Relaxed structures from a DFT study of the gas-phase abstraction MoH2Cp2 + H → MoHCp2 + H2

They can include metastable forms and fragments. Learned potentials proposed many of the starting structures.

The products' complex (10 C, 13 H and 1 Mo atoms, doublet), relaxed in ωB97X-D3(BJ):
24
pbc="F F F"
Mo -0.221 0.044 -0.321
C 0.57 -1.832 0.58
H 1.324 -1.842 1.365
C 0.815 -1.854 -0.838
H 1.792 -1.876 -1.32
C -0.452 -1.92 -1.503
H -0.617 -1.96 -2.578
C -1.463 -1.934 -0.506
H -2.535 -1.968 -0.692
C -0.849 -1.883 0.774
H -1.37 -1.885 1.73
C 1.473 1.388 -0.841
H 2.382 1.029 -1.323
C 1.24 1.467 0.577
H 1.938 1.182 1.362
C -0.046 2.068 0.77
H -0.523 2.279 1.726
C -0.594 2.349 -0.51
H -1.568 2.797 -0.696
C 0.33 1.94 -1.507
H 0.192 2.035 -2.582
H -1.844 0.37 -0.59
H -0.067 0.019 3.09
H 0.094 -0.013 3.833
